Relaxed structures from a DFT study of these cases:
- an O vacancy with 2 N in place of 2 O beside it near the interface of amorphous Al2O3 on amorphous InGaZnO4
- an O vacancy near the interface of amorphous Al2O3 on amorphous InGaZnO4

They can include metastable forms and reference structures, such as a clean host or a free molecule. Learned potentials proposed many of the starting structures, and made any amorphous part.

A periodic cell (Al52Ga20In20N2O155Zn20, charge +2), relaxed in HSE06:
269
Lattice="11 0 0 0 11 0 0 0 25.6374" pbc="T T T"
Ga 8.384 3.798 0.112
N 10.863 9.785 0.059
O 7.442 9.318 0.199
In 2.61 3.91 0.511
O 5.697 7.175 0.622
Zn 3.442 0.495 0.737
Zn 6.318 10.675 0.78
O 1.346 7.476 0.885
O 9.129 5.381 0.973
In 3.61 7.501 1.012
O 5.765 3.202 1.143
Ga 5.68 5.296 1.07
O 3.825 5.385 1.291
In 9.2 9.23 1.257
Zn 1.281 9.447 1.367
O 8.972 2.779 1.536
In 0.027 6.027 1.513
O 3.198 9.638 1.496
O 0.197 0.89 1.582
O 2.963 2.173 1.644
Zn 10.887 2.821 1.561
O 5.302 0.315 2.209
O 0.975 4.292 2.207
Ga 5.766 2.065 2.526
O 9.587 7.533 2.519
O 6.383 5.584 2.844
Zn 8.382 5.727 2.784
O 8.724 10.546 2.776
Ga 10.399 0.269 3.102
O 4.322 7.695 3.07
O 0.425 9.665 3.363
In 4.19 9.838 3.447
Ga 2.884 1.987 3.454
Zn 8.773 2.81 3.467
O 0.997 6.622 3.549
O 7.088 1.908 3.793
O 4.611 2.686 3.869
Ga 10.729 7.97 3.921
Zn 5.004 4.702 3.995
Ga 1.359 4.775 4.004
O 2.88 0.315 4.153
O 9.189 4.559 4.161
Zn 2.863 7.089 4.215
O 10.115 1.557 4.343
In 6.07 7.411 4.294
O 6.061 9.487 4.333
O 1.728 2.953 4.45
In 7.547 10.919 4.509
O 3.193 5.19 4.554
Zn 1.549 10.098 4.956
O 7.917 7.023 5.096
O 2.959 8.776 5.122
Ga 5.743 2.396 5.487
O 6.19 4.205 5.513
Zn 0.113 2.681 5.637
O 10.736 8.095 5.706
O 0.815 4.841 5.861
In 8.241 5.079 5.895
O 8.908 10.182 5.902
O 6.706 0.988 6.144
O 5.111 6.833 6.106
In 2.77 3.974 6.332
O 4.159 2.284 6.55
Zn 0.34 6.5 6.684
In 8.765 8.241 6.695
O 0.992 10.68 6.749
In 3.956 8.298 6.916
Zn 2.795 0.863 7.036
O 9.76 2.448 7.153
O 1.504 2.469 7.163
In 9.952 0.337 7.25
O 9.461 6.294 7.345
O 4.255 10.38 7.326
Zn 5.642 5.376 7.372
O 1.863 7.594 7.587
O 7.485 4.469 7.758
In 6.441 10.857 7.845
O 7.071 8.837 7.861
Ga 0.961 9.187 7.851
O 3.976 4.478 7.96
In 8.072 2.608 8.545
Ga 4.391 2.709 8.496
O 10.228 8.982 8.462
O 8.385 0.405 8.642
O 6.07 1.941 8.689
In 0.257 3.027 8.727
Zn 8.584 5.591 8.973
O 4.261 8.331 9.043
O 3.322 1.182 9.092
Ga 3.918 10.232 9.209
O 5.957 6.084 9.3
O 2.026 9.747 9.333
O 10.916 1.004 9.365
O 9.527 3.898 9.615
Zn 2.345 7.652 9.576
In 6.326 8.132 9.656
Zn 1.644 0.522 10.03
O 1.612 3.841 10.04
O 5.645 10.458 9.959
Ga 10.027 8.044 10.084
O 8.383 7.134 10.213
O 4.521 3.426 10.355
Ga 4.746 5.281 10.393
O 0.543 7.068 10.395
In 9.362 0.331 10.608
Zn 6.055 1.493 10.609
O 7.989 1.904 10.756
O 3.237 6.424 10.769
Ga 2.884 2.989 11.154
O 9.822 9.44 11.355
In 1.354 5.435 11.454
O 2.119 1.41 11.657
In 9.273 3.276 11.667
O 3.421 9.334 11.864
Zn 7.527 6.387 11.961
Ga 4.247 7.516 12.032
O 5.944 8.45 11.982
O 5.41 5.933 12.06
Zn 5.093 10.347 12.246
O 5.226 1.269 12.302
O 10.826 4.407 12.399
O 10.158 1.306 12.478
O 2.828 4.25 12.464
O 7.992 4.634 12.46
Ga 0.959 1.28 13.051
Ga 9.86 8.84 13.123
O 8.326 7.757 13.25
Ga 2.305 9.109 13.325
Zn 4.313 4.881 13.45
O 0.588 8.124 13.471
O 3.249 7.369 13.564
Ga 5.956 2.068 13.74
Ga 6.723 8.478 13.797
O 7.813 2.262 13.902
O 1.416 10.716 13.882
O 5.841 3.865 14.097
Al 0.076 4.147 14.114
Al 7.744 4.12 14.123
O 6.317 10.232 14.055
O 0.868 2.586 14.31
O 1.234 5.418 14.424
O 9.529 9.967 14.537
In 9.271 1.074 14.787
O 9.476 4.048 14.893
Al 0.782 7.032 14.88
O 7.421 5.603 15.099
O 3.124 9.306 15.087
O 5.719 7.634 15.209
O 4.08 5.728 15.343
Al 3.735 7.587 15.344
O 5.318 1.467 15.399
O 10.216 7.248 15.636
Al 1.894 10.442 15.635
Al 6.209 10.959 15.663
O 2.978 3.394 15.805
Al 5.779 5.652 15.849
Al 2.375 5.074 15.953
Al 9.776 8.999 16.045
Al 1.29 2.506 16.119
Al 8.654 6.469 16.062
O 2.058 7.032 16.096
O 7.855 0.298 16.239
O 2.149 1.001 16.29
O 8.154 8.231 16.327
O 10.427 1.893 16.35
Al 4.531 2.791 16.385
O 0.429 9.661 16.368
O 0.586 4.187 16.533
Al 9.781 3.586 16.743
O 5.698 4.102 16.831
O 5.553 9.791 16.78
Al 6.459 8.199 16.918
O 8.052 2.849 17.234
O 8.918 5.175 17.268
O 4.102 7.732 17.285
O 6.63 6.37 17.391
Al 7.263 4.363 17.649
O 2.676 10.181 17.679
Al 7.927 1.19 17.763
O 2.563 5.209 17.785
Al 4.182 9.396 17.791
O 4.219 1.93 17.875
Al 2.643 6.935 18.004
Al 2.589 1.053 18.139
O 1.448 2.483 18.142
Al 0.931 9.611 18.082
Al 1.11 4.316 18.436
O 10.147 9.088 18.54
O 6.47 0.597 18.596
O 1.367 7.999 18.618
O 10.227 3.48 18.679
O 6.751 8.497 18.692
O 9.332 0.857 18.777
O 0.801 0.166 18.939
Al 10.885 1.815 18.899
O 0.103 5.752 18.913
Al 7.219 6.794 19.125
Al 9.463 5.066 19.332
Al 10.664 7.446 19.275
Al 5.073 1.536 19.384
O 7.497 4.745 19.384
O 8.936 6.854 19.423
O 4.589 9.426 19.548
Al 9.519 10.328 19.647
Al 6.403 10.026 19.673
O 3.314 6.888 19.823
O 3.353 0.904 19.859
O 1.933 4.164 20.202
O 5.881 6.37 20.253
O 5.933 2.844 20.352
O 7.983 10.284 20.418
Al 4.931 7.833 20.565
O 0.452 1.829 20.664
O 2.163 9.704 20.729
Al 0.97 0.065 20.81
O 5.579 0.378 20.846
Al 6.143 4.642 20.755
Al 3.035 5.387 20.811
Al 3.8 10.506 20.903
O 0.262 7.513 20.954
Al 2.073 7.903 20.981
O 10.419 10.299 21.126
O 9.759 4.914 21.173
O 6.238 8.809 21.333
Al 1.366 3.054 21.452
O 4.396 4.567 21.615
Al 6.506 1.725 21.668
Al 0.25 5.88 21.878
O 2.043 6.268 21.948
O 3.764 8.226 21.854
Al 7.569 9.662 21.992
O 8.203 2.262 22.136
Al 8.784 3.966 22.301
O 7.193 4.803 22.259
O 2.656 2.371 22.506
O 1.07 0.077 22.632
O 0.638 4.134 22.618
O 3.856 10.917 22.719
O 8.961 9.106 22.826
Al 4.104 3.325 22.882
O 7.045 0.118 23.011
O 5.538 2.302 23.043
Al 10.513 10.188 22.969
Al 2.444 0.775 23.348
O 10.765 6.58 23.467
Al 4.245 7.928 23.489
O 5.543 6.791 23.638
Al 8.332 1.318 23.684
Al 6.884 5.741 23.723
Al 5.336 10.903 23.679
Al 9.527 7.781 23.813
O 9.88 0.588 24.006
O 9.333 4.047 24.017
O 5.338 9.207 24.214
Al 0.114 4.097 24.277
O 7.964 7.088 24.276
O 2.903 7.616 24.531
N 10.936 8.843 24.525
O 4.083 3.509 24.634
Al 1.16 7.237 24.687
O 7.505 2.179 24.941
O 2.042 0.571 25.007
Al 5.721 2.64 25.019
Al 6.517 8.021 24.968
O 6.727 4.684 25.14
O 5.17 0.816 25.187
O 0.443 2.657 25.247
O 1.095 5.278 25.206
Al 0.263 0.736 25.398

A periodic cell (Al52Ga20In20N2O155Zn20, charge +1, net moment 1 μB), relaxed in HSE06:
269
Lattice="11 0 0 0 11 0 0 0 25.6374" pbc="T T T"
Ga 8.368 3.584 0.143
O 7.447 9.424 0.179
In 2.542 4.024 0.457
O 5.78 7.102 0.619
Zn 3.454 0.628 0.685
Zn 6.723 0.061 0.793
O 5.78 3.154 1.144
Ga 5.705 5.224 1.055
In 3.705 7.526 1.078
O 1.568 7.82 1.123
O 0.191 0.25 1.197
O 9.219 5.007 1.159
In 9.188 8.976 1.165
O 3.867 5.368 1.306
In 10.963 6.381 1.406
O 9.158 2.407 1.536
O 3.333 9.873 1.535
O 2.863 2.248 1.643
Zn 10.692 3.463 1.551
Zn 1.408 9.69 1.63
O 1.026 4.626 2.158
O 5.684 0.302 2.406
O 8.613 10.52 2.438
Ga 5.784 2.129 2.6
O 9.46 7.454 2.722
Ga 10.256 0.269 2.807
O 6.394 5.521 2.842
Zn 8.396 5.69 2.928
O 4.309 7.722 3.086
O 0.299 9.715 3.389
Ga 2.775 2.1 3.457
Zn 8.891 2.768 3.495
In 4.178 9.916 3.473
O 0.959 6.779 3.654
O 7.17 2.048 3.778
O 4.55 2.708 3.877
Zn 4.968 4.719 3.98
Ga 1.358 4.941 3.987
Ga 10.644 8.044 4.03
O 2.803 0.405 4.087
O 9.304 4.492 4.229
Zn 2.817 7.185 4.209
In 7.286 10.915 4.16
O 10.164 1.365 4.253
In 6 7.357 4.343
O 1.573 3.087 4.406
O 5.927 9.409 4.458
O 3.188 5.258 4.567
Zn 1.482 10.243 4.936
O 7.822 6.869 5.133
O 2.869 8.887 5.082
Ga 5.593 2.443 5.544
O 6.123 4.216 5.536
O 8.667 10.063 5.484
Zn 0.066 3.138 5.735
O 10.611 8.215 5.819
O 6.468 0.911 5.918
O 0.863 5.037 5.896
In 8.25 4.926 5.958
O 4.988 6.888 6.146
In 9.724 0.602 6.308
In 2.749 4.134 6.424
O 4.017 2.373 6.591
In 8.614 8.231 6.616
O 9.45 2.676 6.678
O 0.795 10.831 6.691
Zn 0.267 6.626 6.788
In 3.811 8.379 6.898
Zn 2.616 1.009 7.135
O 1.365 2.668 7.252
O 4.112 10.458 7.273
Zn 5.625 5.472 7.398
O 9.403 6.313 7.371
O 1.723 7.778 7.616
In 6.36 10.868 7.664
O 7.396 4.486 7.806
O 7.067 8.885 7.86
Ga 0.796 9.39 7.889
O 3.993 4.539 8.025
O 8.48 0.485 8.065
In 8.098 2.587 8.423
O 6.077 1.928 8.611
Ga 4.401 2.761 8.568
O 10.132 9.106 8.666
In 0.337 3.098 9.008
Zn 8.554 5.548 9.004
O 4.175 8.396 9.009
O 3.294 1.24 9.11
Ga 3.866 10.293 9.155
O 5.916 6.183 9.288
O 1.955 9.845 9.333
O 10.981 1.163 9.637
O 9.457 3.79 9.551
Zn 2.28 7.681 9.587
In 6.26 8.204 9.664
O 5.669 10.452 9.775
In 9.385 10.927 9.896
O 1.815 3.976 10.068
Zn 1.675 0.532 10.225
O 8.368 7.071 10.233
Ga 10.015 7.934 10.167
O 4.588 3.467 10.388
Ga 4.73 5.334 10.386
O 0.533 6.975 10.402
Zn 6.151 1.295 10.536
O 8.106 1.494 10.548
O 3.247 6.481 10.78
Ga 2.965 3.047 11.253
O 9.779 9.42 11.306
In 1.312 5.411 11.622
In 9.187 2.818 11.716
O 2.224 1.463 11.772
O 5.908 8.538 11.94
O 3.39 9.399 11.884
O 5.484 5.978 12.039
Zn 7.587 6.28 11.963
Ga 4.251 7.561 12.004
O 10.949 3.755 12.121
O 5.286 1.262 12.239
O 8.158 4.519 12.397
Zn 5.012 10.376 12.409
O 2.913 4.303 12.553
O 10.189 1.188 12.855
Ga 1.011 1.325 13.142
Ga 9.823 8.949 13.093
O 8.322 7.773 13.199
O 0.577 8.281 13.436
Ga 2.305 9.141 13.368
Zn 4.422 4.952 13.466
O 3.301 7.369 13.537
Ga 5.979 2.064 13.703
O 0.648 5.599 13.667
O 7.832 2.208 13.8
Ga 6.718 8.459 13.758
Al 0.01 4.002 13.873
O 5.922 3.863 14.038
O 1.546 10.78 13.966
Al 7.801 4.081 14.07
O 6.273 10.207 14.071
O 1.057 2.68 14.358
O 9.519 9.944 14.584
Al 0.697 6.979 14.662
In 9.332 1.072 14.817
O 9.517 3.891 14.844
O 7.511 5.594 15.05
O 3.123 9.241 15.133
O 5.791 7.629 15.225
Al 3.691 7.523 15.344
O 5.359 1.466 15.379
O 4.185 5.716 15.381
O 10.247 7.234 15.603
Al 1.966 10.446 15.704
Al 6.223 10.944 15.672
O 2.02 6.767 15.764
O 3.107 3.416 15.88
Al 5.885 5.692 15.852
Al 9.866 8.971 16.03
Al 1.416 2.551 16.13
Al 2.529 5.065 16.14
Al 8.693 6.483 16.065
O 7.861 0.304 16.238
O 2.255 1.02 16.328
O 10.56 1.899 16.414
Al 4.638 2.769 16.428
O 8.244 8.241 16.379
O 0.478 9.673 16.412
O 0.736 4.278 16.457
Al 9.885 3.59 16.697
O 5.799 4.101 16.801
O 5.581 9.771 16.806
Al 6.56 8.23 16.932
O 8.123 2.791 17.23
O 8.968 5.141 17.211
O 4.014 7.702 17.285
O 6.698 6.401 17.379
Al 7.348 4.301 17.63
O 2.746 10.169 17.705
Al 7.956 1.145 17.789
Al 4.232 9.345 17.844
O 4.329 1.909 17.922
O 2.634 5.24 17.901
O 1.554 2.532 18.138
Al 1.001 9.575 18.123
Al 2.661 1.05 18.163
Al 2.799 6.909 18.323
Al 1.162 4.324 18.496
O 10.299 3.482 18.583
O 1.41 7.931 18.566
O 10.234 9.077 18.623
O 6.542 0.528 18.68
O 6.806 8.502 18.719
O 9.373 0.81 18.784
Al 10.931 1.803 18.769
O 0.893 0.194 18.896
O 0.135 5.722 18.959
Al 7.264 6.79 19.135
O 7.524 4.702 19.347
Al 9.489 5.02 19.311
Al 10.731 7.422 19.296
Al 5.143 1.477 19.448
O 8.983 6.809 19.391
O 4.627 9.36 19.624
Al 9.545 10.302 19.689
Al 6.453 9.962 19.799
O 3.419 0.847 19.891
O 3.558 6.766 19.912
O 1.914 4.236 20.273
O 6.027 6.377 20.342
O 5.999 2.796 20.405
O 8.055 10.174 20.539
O 0.474 1.899 20.558
Al 4.933 7.759 20.7
Al 1.015 0.173 20.764
Al 6.185 4.619 20.753
O 2.121 9.735 20.823
O 5.637 0.335 20.931
Al 3.023 5.44 20.939
O 0.173 7.468 21.01
Al 3.802 10.422 20.96
O 9.76 4.72 21.102
O 10.486 10.354 21.132
O 6.281 8.761 21.447
Al 1.358 3.065 21.469
O 4.426 4.545 21.58
Al 6.539 1.696 21.739
Al 1.779 8.129 21.703
Al 0.176 5.798 21.812
O 3.723 8.274 21.962
O 1.978 6.285 22.064
Al 7.688 9.527 22.128
O 8.243 2.14 22.239
Al 8.81 3.875 22.339
O 7.226 4.71 22.27
O 2.745 2.435 22.442
O 1.08 0.364 22.576
O 0.627 4.096 22.663
O 3.904 10.912 22.781
Al 4.164 3.377 22.889
Al 10.718 10.152 22.904
O 9.144 9.055 23.025
O 5.61 2.352 23.11
O 7.106 10.99 23.143
Al 2.527 0.877 23.29
O 10.314 6.151 23.349
N 0.908 8.705 23.352
O 5.228 6.392 23.496
Al 4.247 7.778 23.546
Al 6.734 5.653 23.691
Al 8.405 1.186 23.768
Al 5.37 10.753 23.758
Al 9.423 7.53 23.953
O 9.305 3.821 24.092
O 10.02 0.523 24.17
Al 10.996 4.528 24.235
O 7.71 7.078 24.166
O 5.373 9.042 24.197
O 4.057 3.475 24.656
O 3.008 7.682 24.728
O 2.046 0.766 24.945
Al 1.218 7.57 24.906
Al 5.699 2.603 25.009
O 7.504 1.93 25.101
O 6.745 4.548 25.118
Al 6.572 8.101 25.099
O 5.171 0.766 25.223
O 1.092 5.607 25.203
Al 0.359 1.19 25.303
O 0.517 3.009 25.372
N 10.305 7.836 25.527

A periodic cell (Al52Ga20In20N2O155Zn20), relaxed in HSE06:
269
Lattice="11 0 0 0 11 0 0 0 25.6374" pbc="T T T"
Ga 8.365 3.599 0.155
O 7.457 9.487 0.208
In 2.554 4.095 0.442
O 5.845 7.157 0.586
Zn 3.446 0.676 0.671
Zn 6.744 0.142 0.756
Ga 5.756 5.289 1.027
In 3.768 7.575 1.045
O 5.836 3.202 1.14
O 1.638 7.856 1.122
O 0.24 0.314 1.244
O 9.234 5.002 1.178
In 9.163 8.974 1.204
O 3.917 5.414 1.3
In 10.999 6.415 1.389
Zn 10.701 3.49 1.548
O 3.351 9.935 1.543
O 2.907 2.307 1.631
O 9.166 2.413 1.565
Zn 1.418 9.716 1.616
O 1.032 4.667 2.168
O 5.74 0.343 2.412
O 8.654 10.539 2.498
Ga 5.81 2.17 2.589
Ga 10.289 0.302 2.837
O 6.426 5.574 2.839
O 9.46 7.462 2.778
Zn 8.432 5.699 2.923
O 4.353 7.769 3.069
Ga 2.814 2.13 3.435
O 0.325 9.741 3.413
Zn 8.895 2.791 3.494
In 4.216 9.959 3.459
O 0.985 6.819 3.668
O 7.163 2.105 3.821
O 4.578 2.752 3.866
Zn 4.986 4.763 3.948
Ga 1.379 4.98 3.985
O 2.849 0.449 4.11
Ga 10.658 8.073 4.051
Zn 2.846 7.225 4.164
In 7.32 10.946 4.177
O 10.178 1.405 4.301
O 9.308 4.496 4.272
In 6.03 7.398 4.342
O 1.614 3.116 4.379
O 5.946 9.453 4.48
O 3.209 5.295 4.557
Zn 1.523 10.266 4.928
O 2.903 8.911 5.076
O 7.833 6.922 5.174
Ga 5.657 2.478 5.514
O 6.134 4.27 5.529
O 8.693 10.08 5.515
Zn 0.094 3.098 5.667
O 10.633 8.219 5.847
O 6.531 0.952 5.949
O 0.873 5.026 5.887
In 8.246 4.994 5.967
O 5.012 6.906 6.14
In 9.764 0.59 6.364
In 2.777 4.127 6.388
O 4.081 2.385 6.574
In 8.642 8.26 6.658
O 0.819 10.814 6.69
O 9.617 2.641 6.843
Zn 0.279 6.608 6.783
In 3.818 8.376 6.891
Zn 2.675 1.005 7.095
O 1.433 2.639 7.193
O 4.132 10.458 7.272
Zn 5.624 5.471 7.382
O 9.415 6.316 7.396
O 1.739 7.761 7.611
In 6.358 10.871 7.671
O 7.41 4.465 7.797
O 7.069 8.888 7.882
Ga 0.801 9.367 7.87
O 3.991 4.544 8.014
O 8.464 0.468 8.09
In 8.093 2.572 8.447
O 6.076 1.925 8.638
Ga 4.404 2.76 8.55
O 10.131 9.09 8.652
In 0.289 3.068 8.877
Zn 8.554 5.528 9.017
O 4.175 8.392 9.003
O 3.296 1.234 9.096
Ga 3.862 10.289 9.156
O 5.913 6.168 9.28
O 1.952 9.833 9.323
O 10.962 1.147 9.586
O 9.447 3.782 9.578
Zn 2.277 7.675 9.583
In 6.251 8.193 9.67
O 5.656 10.447 9.79
In 9.373 10.92 9.916
O 1.739 3.939 10.024
Zn 1.657 0.54 10.181
O 8.358 7.057 10.235
Ga 10.003 7.921 10.155
O 4.55 3.459 10.372
Ga 4.713 5.321 10.368
O 0.521 6.965 10.394
Zn 6.135 1.288 10.554
O 8.094 1.482 10.566
O 3.234 6.467 10.764
Ga 2.91 3.036 11.206
O 9.77 9.402 11.302
In 1.268 5.38 11.597
O 2.2 1.443 11.749
In 9.195 2.815 11.704
O 5.894 8.516 11.938
O 3.376 9.375 11.885
O 5.466 5.955 12.027
Zn 7.567 6.261 11.964
Ga 4.235 7.538 12
O 10.948 3.73 12.142
O 5.269 1.244 12.253
O 8.142 4.498 12.39
Zn 4.995 10.357 12.407
O 2.883 4.29 12.514
O 10.175 1.162 12.844
Ga 0.999 1.3 13.131
Ga 9.808 8.928 13.093
O 8.305 7.758 13.19
O 0.559 8.261 13.436
Ga 2.29 9.118 13.369
Zn 4.389 4.922 13.451
O 3.287 7.343 13.531
Ga 5.954 2.047 13.721
O 0.627 5.586 13.657
O 7.807 2.186 13.814
Ga 6.701 8.439 13.761
Al 0.015 3.981 13.894
O 5.903 3.85 14.027
O 1.538 10.761 13.966
Al 7.789 4.057 14.063
O 6.257 10.188 14.071
O 1.063 2.649 14.351
O 9.504 9.922 14.582
Al 0.674 6.957 14.664
In 9.314 1.05 14.813
O 9.504 3.86 14.834
O 7.494 5.573 15.034
O 3.105 9.213 15.13
O 5.769 7.604 15.214
Al 3.675 7.494 15.342
O 5.341 1.444 15.399
O 4.168 5.685 15.372
O 10.223 7.211 15.605
Al 1.953 10.42 15.712
Al 6.207 10.92 15.678
Al 5.869 5.652 15.841
O 2.004 6.739 15.753
O 3.097 3.388 15.888
Al 9.845 8.95 16.034
Al 1.409 2.521 16.128
Al 2.509 5.038 16.139
Al 8.664 6.459 16.07
O 7.848 0.268 16.24
O 2.248 0.992 16.338
O 10.55 1.871 16.394
O 0.724 4.249 16.42
O 8.217 8.222 16.364
O 0.459 9.648 16.411
Al 4.613 2.732 16.463
Al 9.87 3.559 16.687
O 5.783 4.067 16.801
O 5.554 9.742 16.796
Al 6.535 8.204 16.925
O 8.106 2.749 17.221
O 8.939 5.1 17.191
O 3.998 7.671 17.28
O 6.683 6.377 17.361
Al 7.332 4.255 17.634
O 2.725 10.132 17.697
Al 7.934 1.109 17.796
Al 4.214 9.315 17.846
O 2.618 5.217 17.897
O 4.295 1.884 17.964
O 1.539 2.514 18.134
Al 0.982 9.545 18.128
Al 2.633 1.01 18.188
Al 2.791 6.883 18.337
Al 1.154 4.301 18.505
O 10.281 3.451 18.563
O 1.393 7.898 18.555
O 10.218 9.055 18.62
O 6.509 0.506 18.675
O 6.786 8.48 18.706
O 9.364 0.782 18.774
Al 10.916 1.78 18.771
O 0.886 0.173 18.89
O 0.108 5.692 18.9
Al 7.245 6.768 19.122
O 7.51 4.664 19.343
Al 9.473 4.989 19.295
O 8.963 6.775 19.343
Al 10.711 7.383 19.271
Al 5.107 1.433 19.496
O 4.605 9.328 19.615
Al 9.535 10.28 19.698
Al 6.429 9.94 19.802
O 3.379 0.768 19.921
O 3.565 6.739 19.913
O 1.895 4.242 20.285
O 6.027 6.356 20.337
O 5.971 2.775 20.436
O 0.47 1.894 20.541
O 8.034 10.184 20.524
Al 4.931 7.736 20.702
Al 1.001 0.162 20.77
Al 6.181 4.603 20.776
O 5.625 0.312 20.938
O 2.043 9.68 20.854
Al 2.998 5.455 20.965
O 0.098 7.399 20.985
Al 3.744 10.3 21.007
O 9.769 4.683 21.073
O 10.474 10.347 21.136
O 6.287 8.753 21.416
Al 1.349 3.05 21.475
O 4.414 4.568 21.603
Al 6.545 1.663 21.763
Al 0.145 5.766 21.826
Al 1.596 8.139 21.821
O 3.75 8.34 21.948
O 1.947 6.304 22.078
Al 7.651 9.571 22.128
O 8.25 2.16 22.231
Al 8.826 3.887 22.35
O 7.25 4.731 22.272
O 2.749 2.442 22.444
O 1.057 0.395 22.567
O 0.618 4.072 22.674
O 3.882 10.915 22.798
Al 4.165 3.386 22.893
Al 10.722 10.139 22.932
O 7.076 0.076 23.11
O 5.608 2.365 23.12
O 9.072 9.184 23.057
Al 2.506 0.882 23.285
O 10.236 6.055 23.349
N 0.676 8.613 23.404
O 5.326 6.483 23.464
Al 4.303 7.845 23.526
Al 6.841 5.747 23.677
Al 8.432 1.238 23.774
Al 5.359 10.812 23.758
Al 9.689 7.672 23.866
O 9.313 3.744 24.112
O 7.839 7.155 24.142
O 10.028 0.576 24.21
Al 10.985 4.541 24.244
O 5.435 9.102 24.18
O 4.071 3.521 24.658
O 3.063 7.712 24.707
O 2.042 0.802 24.945
Al 1.259 7.687 24.894
Al 5.702 2.643 25.005
Al 6.666 8.146 25.049
O 7.497 1.935 25.123
O 6.783 4.606 25.103
O 5.158 0.815 25.229
O 1.108 5.623 25.2
Al 0.36 1.222 25.321
O 0.53 3.038 25.4
N 10.318 7.856 25.61
